Relaxed structures from a DFT study of SiH3CH2CHCH2 adsorbed on Co/Si-terminated CoSi(100)

They can include metastable forms and reference structures, such as a clean host or a free molecule. Learned potentials proposed many of the starting structures, and made any amorphous part.

A slab (C3Co48H8Si49), relaxed in rev-vdW-DF2 with the first 48 atoms held:
108
Lattice="12.4992 0 0 -3.1248 9.3744 0 0 0 25" pbc="T T F"
Co 0 2.219 6
Co 6.25 2.219 6
Co 3.125 5.344 6
Co 9.374 5.344 6
Co 0 8.469 6
Co 6.25 8.469 6
Si 0.983 0 6.055
Si 7.232 0 6.055
Si 4.107 3.125 6.055
Si 10.357 3.125 6.055
Si 0.983 6.25 6.055
Si 7.232 6.25 6.055
Si 4.687 0.58 6.874
Si 10.937 0.58 6.874
Co 2.468 1.562 6.929
Co 8.718 1.562 6.929
Si 1.562 3.704 6.874
Si 7.812 3.704 6.874
Co -0.657 4.687 6.929
Co 5.593 4.687 6.929
Si -1.562 6.829 6.874
Si 4.687 6.829 6.874
Co 2.468 7.812 6.929
Co 8.718 7.812 6.929
Co 4.687 2.468 8.21
Co 10.937 2.468 8.21
Co 1.562 5.593 8.21
Co 7.812 5.593 8.21
Co -1.562 8.718 8.21
Co 4.687 8.718 8.21
Si 0.58 1.562 8.264
Si 6.829 1.562 8.264
Si 3.704 4.687 8.264
Si 9.954 4.687 8.264
Si 0.58 7.812 8.264
Si 6.829 7.812 8.264
Co 5.344 0 9.139
Co 11.594 0 9.139
Si 3.125 0.983 9.084
Si 9.374 0.983 9.084
Co 2.219 3.125 9.139
Co 8.469 3.125 9.139
Si 0 4.107 9.084
Si 6.25 4.107 9.084
Co -0.906 6.25 9.139
Co 5.344 6.25 9.139
Si 3.125 7.232 9.084
Si 9.374 7.232 9.084
Co 0.011 2.213 10.418
Co 6.264 2.212 10.423
Co 3.139 5.341 10.421
Co 9.386 5.353 10.432
Co 0.02 8.477 10.427
Co 6.264 8.467 10.423
Si 0.987 0.007 10.492
Si 4.108 3.127 10.491
Si 10.359 3.12 10.485
Si 0.988 6.248 10.486
Si 7.232 6.255 10.5
Si 4.111 9.368 10.494
Si 4.705 0.563 11.302
Si 10.957 0.568 11.325
Co 8.733 1.541 11.302
Si 1.574 3.689 11.309
Si 7.812 3.696 11.306
Co -0.647 4.657 11.299
Co 5.609 4.66 11.306
Si -1.543 6.816 11.297
Si 4.696 6.816 11.301
Co 2.491 7.779 11.315
Co 8.719 7.819 11.348
Co 2.467 1.562 11.35
Co 4.737 2.476 12.593
Co 10.985 2.476 12.606
Co 1.596 5.584 12.594
Co 7.856 5.613 12.618
Co -1.5 8.72 12.595
Co 4.743 8.735 12.62
Si 6.854 1.548 12.84
Si 9.981 4.658 12.84
Si 0.598 1.508 12.856
Si 3.728 4.648 12.87
Si 0.62 7.775 12.854
Si 6.865 7.793 12.864
Si 9.44 0.957 13.434
Co 8.456 3.073 13.421
Si 0.071 4.061 13.441
Co -0.906 6.182 13.415
Co 5.329 6.194 13.401
Si 9.486 7.17 13.443
Co 2.222 9.31 13.409
Si 3.243 0.916 13.464
Co 2.232 3.012 13.547
Si 6.335 4.072 13.473
Si 3.223 7.171 13.469
Co 8.496 9.284 13.591
H 2.683 3.7 14.81
C 11.943 0.556 15.585
C 8.213 8.659 15.578
H 11.287 1.425 15.712
Si 1.762 2.41 15.745
H 7.139 8.552 15.747
H -1.636 9.269 15.792
H 8.801 7.801 15.923
C 0.853 0.751 16.072
H 0.855 3.427 16.391
H 2.961 2.291 16.64
H 0.815 0.764 17.182

A slab (C3Co48H8Si49), relaxed in rev-vdW-DF2 with the first 48 atoms held:
108
Lattice="12.4992 0 0 -3.1248 9.3744 0 0 0 25" pbc="T T F"
Co 0 2.219 6
Co 6.25 2.219 6
Co 3.125 5.344 6
Co 9.374 5.344 6
Co 0 8.469 6
Co 6.25 8.469 6
Si 0.983 0 6.055
Si 7.232 0 6.055
Si 4.107 3.125 6.055
Si 10.357 3.125 6.055
Si 0.983 6.25 6.055
Si 7.232 6.25 6.055
Si 4.687 0.58 6.874
Si 10.937 0.58 6.874
Co 2.468 1.562 6.929
Co 8.718 1.562 6.929
Si 1.562 3.704 6.874
Si 7.812 3.704 6.874
Co -0.657 4.687 6.929
Co 5.593 4.687 6.929
Si -1.562 6.829 6.874
Si 4.687 6.829 6.874
Co 2.468 7.812 6.929
Co 8.718 7.812 6.929
Co 4.687 2.468 8.21
Co 10.937 2.468 8.21
Co 1.562 5.593 8.21
Co 7.812 5.593 8.21
Co -1.562 8.718 8.21
Co 4.687 8.718 8.21
Si 0.58 1.562 8.264
Si 6.829 1.562 8.264
Si 3.704 4.687 8.264
Si 9.954 4.687 8.264
Si 0.58 7.812 8.264
Si 6.829 7.812 8.264
Co 5.344 0 9.139
Co 11.594 0 9.139
Si 3.125 0.983 9.084
Si 9.374 0.983 9.084
Co 2.219 3.125 9.139
Co 8.469 3.125 9.139
Si 0 4.107 9.084
Si 6.25 4.107 9.084
Co -0.906 6.25 9.139
Co 5.344 6.25 9.139
Si 3.125 7.232 9.084
Si 9.374 7.232 9.084
Co 6.263 2.216 10.422
Co 3.139 5.335 10.415
Co 9.39 5.333 10.428
Co 0.012 8.462 10.421
Co 6.259 8.481 10.424
Si 7.227 0.008 10.491
Co -0.008 2.221 10.461
Si 4.116 3.12 10.491
Si 10.359 3.118 10.533
Si 7.232 6.249 10.477
Si 0.983 6.253 10.486
Si -2.14 9.372 10.487
Si 4.696 0.561 11.305
Si 10.938 0.604 11.298
Co 2.507 1.529 11.295
Co 8.729 1.57 11.342
Si 1.588 3.694 11.293
Si 7.822 3.695 11.316
Co 5.616 4.66 11.301
Si -1.537 6.816 11.319
Si 4.684 6.807 11.298
Co 2.475 7.783 11.306
Co 8.716 7.802 11.274
Co -0.649 4.67 11.37
Co 4.751 2.487 12.614
Co 1.623 5.61 12.584
Co 7.851 5.617 12.603
Co -1.533 8.714 12.599
Co 4.696 8.708 12.59
Si 0.702 1.518 12.834
Si 3.746 4.68 12.842
Si 9.96 4.724 12.789
Si 6.86 7.783 12.828
Si 6.856 1.547 12.873
Co 11.025 2.509 12.852
Si 0.596 7.771 12.877
Co 11.57 0 13.388
Si 9.376 0.822 13.417
Co 2.255 3.067 13.39
Co 5.343 6.192 13.41
Si 9.409 7.229 13.402
Co 2.2 9.315 13.406
Si 3.227 0.933 13.483
Co 8.518 3.053 13.537
Si 0.181 4.061 13.478
Si 6.337 4.076 13.457
Si 3.203 7.183 13.479
Co -0.896 6.132 13.567
H 11.627 1.452 14.087
Si 10.169 2.975 15.056
H 8.452 3.256 15.105
C -0.467 6.642 15.519
C -1.596 5.805 15.573
H -0.591 7.722 15.627
H 9.928 6.298 15.688
H 0.508 6.252 15.823
H 10.311 1.816 16.002
C 10.911 4.399 16.096
H -0.556 4.074 16.326
H 10.354 4.359 17.052

A slab (C3Co48H8Si49), relaxed in rev-vdW-DF2 with the first 48 atoms held:
108
Lattice="12.4992 0 0 -3.1248 9.3744 0 0 0 25" pbc="T T F"
Co 0 2.219 6
Co 6.25 2.219 6
Co 3.125 5.344 6
Co 9.374 5.344 6
Co 0 8.469 6
Co 6.25 8.469 6
Si 0.983 0 6.055
Si 7.232 0 6.055
Si 4.107 3.125 6.055
Si 10.357 3.125 6.055
Si 0.983 6.25 6.055
Si 7.232 6.25 6.055
Si 4.687 0.58 6.874
Si 10.937 0.58 6.874
Co 2.468 1.562 6.929
Co 8.718 1.562 6.929
Si 1.562 3.704 6.874
Si 7.812 3.704 6.874
Co -0.657 4.687 6.929
Co 5.593 4.687 6.929
Si -1.562 6.829 6.874
Si 4.687 6.829 6.874
Co 2.468 7.812 6.929
Co 8.718 7.812 6.929
Co 4.687 2.468 8.21
Co 10.937 2.468 8.21
Co 1.562 5.593 8.21
Co 7.812 5.593 8.21
Co -1.562 8.718 8.21
Co 4.687 8.718 8.21
Si 0.58 1.562 8.264
Si 6.829 1.562 8.264
Si 3.704 4.687 8.264
Si 9.954 4.687 8.264
Si 0.58 7.812 8.264
Si 6.829 7.812 8.264
Co 5.344 0 9.139
Co 11.594 0 9.139
Si 3.125 0.983 9.084
Si 9.374 0.983 9.084
Co 2.219 3.125 9.139
Co 8.469 3.125 9.139
Si 0 4.107 9.084
Si 6.25 4.107 9.084
Co -0.906 6.25 9.139
Co 5.344 6.25 9.139
Si 3.125 7.232 9.084
Si 9.374 7.232 9.084
Co 0.015 2.215 10.422
Co 6.259 2.228 10.433
Co 3.135 5.34 10.42
Co 9.39 5.352 10.429
Co 0.015 8.463 10.425
Co 6.265 8.465 10.418
Si 0.984 0.003 10.489
Si 4.107 3.126 10.499
Si 10.364 3.125 10.484
Si 0.987 6.243 10.496
Si 7.234 6.258 10.496
Si 4.109 9.369 10.484
Si 4.689 0.569 11.31
Si 10.959 0.562 11.319
Co 2.484 1.533 11.31
Co 8.727 1.534 11.291
Si 1.569 3.69 11.303
Si 7.829 3.694 11.297
Co -0.632 4.655 11.315
Co 5.593 4.69 11.35
Si -1.543 6.814 11.296
Si 4.703 6.819 11.31
Co 2.485 7.788 11.307
Co 8.718 7.814 11.344
Co 4.734 2.488 12.621
Co 10.972 2.465 12.592
Co 1.622 5.617 12.627
Co 7.86 5.598 12.606
Co -1.515 8.726 12.595
Co 4.731 8.715 12.602
Si 6.861 1.526 12.838
Si 3.731 4.665 12.847
Si 0.604 7.799 12.844
Si 0.596 1.518 12.868
Si 9.992 4.649 12.852
Si 6.856 7.77 12.868
Si 9.439 0.937 13.411
Co 2.203 3.07 13.403
Co 8.469 3.057 13.409
Co -0.907 6.187 13.403
Si 9.484 7.159 13.435
Co 2.21 9.317 13.425
Si 3.21 0.948 13.477
Si 6.371 4.027 13.455
Si 0.1 4.05 13.47
Si 3.203 7.204 13.457
Co 5.373 6.154 13.564
Co 8.463 9.262 13.575
H 4.984 5.372 14.792
C 11.938 0.508 15.506
C 8.186 8.629 15.631
H 0.519 0.583 15.658
H 11.376 1.418 15.735
Si 5.842 6.803 15.738
H 6.139 9.311 15.829
H 8.84 7.779 15.871
C 6.773 8.446 16.098
H 6.706 5.789 16.438
H 4.609 6.963 16.582
H 6.791 8.408 17.208

A slab (C3Co48H8Si49), relaxed in rev-vdW-DF2 with the first 48 atoms held:
108
Lattice="12.4992 0 0 -3.1248 9.3744 0 0 0 25" pbc="T T F"
Co 0 2.219 6
Co 6.25 2.219 6
Co 3.125 5.344 6
Co 9.374 5.344 6
Co 0 8.469 6
Co 6.25 8.469 6
Si 0.983 0 6.055
Si 7.232 0 6.055
Si 4.107 3.125 6.055
Si 10.357 3.125 6.055
Si 0.983 6.25 6.055
Si 7.232 6.25 6.055
Si 4.687 0.58 6.874
Si 10.937 0.58 6.874
Co 2.468 1.562 6.929
Co 8.718 1.562 6.929
Si 1.562 3.704 6.874
Si 7.812 3.704 6.874
Co -0.657 4.687 6.929
Co 5.593 4.687 6.929
Si -1.562 6.829 6.874
Si 4.687 6.829 6.874
Co 2.468 7.812 6.929
Co 8.718 7.812 6.929
Co 4.687 2.468 8.21
Co 10.937 2.468 8.21
Co 1.562 5.593 8.21
Co 7.812 5.593 8.21
Co -1.562 8.718 8.21
Co 4.687 8.718 8.21
Si 0.58 1.562 8.264
Si 6.829 1.562 8.264
Si 3.704 4.687 8.264
Si 9.954 4.687 8.264
Si 0.58 7.812 8.264
Si 6.829 7.812 8.264
Co 5.344 0 9.139
Co 11.594 0 9.139
Si 3.125 0.983 9.084
Si 9.374 0.983 9.084
Co 2.219 3.125 9.139
Co 8.469 3.125 9.139
Si 0 4.107 9.084
Si 6.25 4.107 9.084
Co -0.906 6.25 9.139
Co 5.344 6.25 9.139
Si 3.125 7.232 9.084
Si 9.374 7.232 9.084
Co 0.01 2.21 10.421
Co 6.258 2.212 10.426
Co 3.14 5.342 10.421
Co 9.385 5.357 10.431
Co 0.02 8.478 10.43
Co 6.267 8.466 10.424
Si 0.99 0.008 10.487
Si 4.104 3.125 10.5
Si 10.355 3.123 10.481
Si 0.989 6.25 10.487
Si 7.232 6.255 10.503
Si 4.111 9.366 10.495
Si 4.708 0.567 11.293
Si 10.957 0.569 11.323
Co 8.732 1.537 11.298
Si 1.57 3.693 11.3
Si 7.812 3.691 11.305
Co -0.654 4.665 11.288
Co 5.607 4.654 11.313
Si -1.546 6.82 11.3
Si 4.699 6.814 11.303
Co 2.496 7.775 11.317
Co 2.468 1.565 11.352
Co 8.719 7.825 11.357
Co 4.723 2.467 12.618
Co 10.976 2.485 12.603
Co 1.6 5.58 12.595
Co 7.852 5.6 12.618
Co -1.517 8.728 12.591
Co 4.755 8.74 12.624
Si 0.58 1.513 12.82
Si 6.851 1.55 12.849
Si 3.732 4.647 12.876
Si 9.982 4.663 12.851
Si 0.616 7.777 12.855
Si 6.874 7.786 12.869
Si 9.465 0.945 13.424
Co 8.462 3.06 13.416
Si 0.047 4.072 13.425
Co -0.905 6.189 13.416
Co 5.333 6.194 13.403
Co 2.228 9.307 13.389
Si 3.23 0.891 13.479
Co 2.193 3.04 13.54
Si 6.334 4.061 13.478
Si 3.231 7.173 13.465
Si 9.489 7.153 13.46
Co 8.514 9.264 13.624
H 2.276 3.714 14.888
H 2.735 0.575 15.348
Si 2.055 1.992 15.53
C 12.3 0.165 15.631
C 7.807 9.22 15.6
H -0.411 2.307 15.847
H 7.47 8.199 15.795
H -2.62 8.717 15.796
H 10.213 0.62 15.892
C 0.303 1.506 16.108
H 2.868 2.441 16.706
H 0.354 1.47 17.214

A slab (C3Co48H8Si49), relaxed in rev-vdW-DF2 with the first 48 atoms held:
108
Lattice="12.4992 0 0 -3.1248 9.3744 0 0 0 25" pbc="T T F"
Co 0 2.219 6
Co 6.25 2.219 6
Co 3.125 5.344 6
Co 9.374 5.344 6
Co 0 8.469 6
Co 6.25 8.469 6
Si 0.983 0 6.055
Si 7.232 0 6.055
Si 4.107 3.125 6.055
Si 10.357 3.125 6.055
Si 0.983 6.25 6.055
Si 7.232 6.25 6.055
Si 4.687 0.58 6.874
Si 10.937 0.58 6.874
Co 2.468 1.562 6.929
Co 8.718 1.562 6.929
Si 1.562 3.704 6.874
Si 7.812 3.704 6.874
Co -0.657 4.687 6.929
Co 5.593 4.687 6.929
Si -1.562 6.829 6.874
Si 4.687 6.829 6.874
Co 2.468 7.812 6.929
Co 8.718 7.812 6.929
Co 4.687 2.468 8.21
Co 10.937 2.468 8.21
Co 1.562 5.593 8.21
Co 7.812 5.593 8.21
Co -1.562 8.718 8.21
Co 4.687 8.718 8.21
Si 0.58 1.562 8.264
Si 6.829 1.562 8.264
Si 3.704 4.687 8.264
Si 9.954 4.687 8.264
Si 0.58 7.812 8.264
Si 6.829 7.812 8.264
Co 5.344 0 9.139
Co 11.594 0 9.139
Si 3.125 0.983 9.084
Si 9.374 0.983 9.084
Co 2.219 3.125 9.139
Co 8.469 3.125 9.139
Si 0 4.107 9.084
Si 6.25 4.107 9.084
Co -0.906 6.25 9.139
Co 5.344 6.25 9.139
Si 3.125 7.232 9.084
Si 9.374 7.232 9.084
Co 0.016 2.215 10.422
Co 6.26 2.224 10.433
Co 3.131 5.34 10.424
Co 9.39 5.335 10.421
Co 0.01 8.463 10.43
Co 6.264 8.478 10.431
Si 7.237 0.003 10.492
Si 4.106 3.125 10.498
Si 10.362 3.127 10.485
Si 0.981 6.244 10.495
Si 7.236 6.256 10.481
Si -2.141 9.373 10.494
Si 4.691 0.568 11.305
Si 10.954 0.567 11.296
Co 2.489 1.536 11.315
Si 1.569 3.694 11.307
Si 7.837 3.691 11.301
Co -0.634 4.659 11.313
Co 5.583 4.699 11.331
Si -1.561 6.814 11.307
Si 4.699 6.826 11.305
Co 2.482 7.787 11.303
Co 8.735 7.78 11.306
Co 8.719 1.566 11.35
Co 4.737 2.487 12.628
Co 10.978 2.486 12.592
Co 1.61 5.617 12.629
Co 7.855 5.581 12.584
Co -1.53 8.735 12.612
Co 4.727 8.711 12.615
Si 0.6 1.544 12.848
Si 6.854 1.513 12.828
Si 9.969 4.645 12.831
Si 0.588 7.794 12.839
Si 3.723 4.665 12.855
Si 6.868 7.76 12.854
Co 2.206 3.07 13.411
Si 6.326 4.045 13.405
Co -0.934 6.187 13.417
Si 3.191 7.191 13.446
Co 2.209 9.309 13.42
Co 8.446 9.32 13.404
Si 3.216 0.938 13.476
Si 9.474 0.921 13.453
Si 0.088 4.064 13.477
Si 9.455 7.187 13.476
Co 8.435 3.038 13.591
Co 5.376 6.136 13.565
H 5.044 6.817 14.858
C 8.821 2.312 15.53
C 8.235 3.606 15.564
H 9.89 2.223 15.743
H 8.925 4.453 15.679
Si 5.986 5.513 15.747
H 8.214 1.466 15.87
H 6.206 2.975 15.992
C 6.871 3.84 16.162
H 6.967 6.523 16.272
H 4.814 5.45 16.684
H 6.977 3.936 17.263
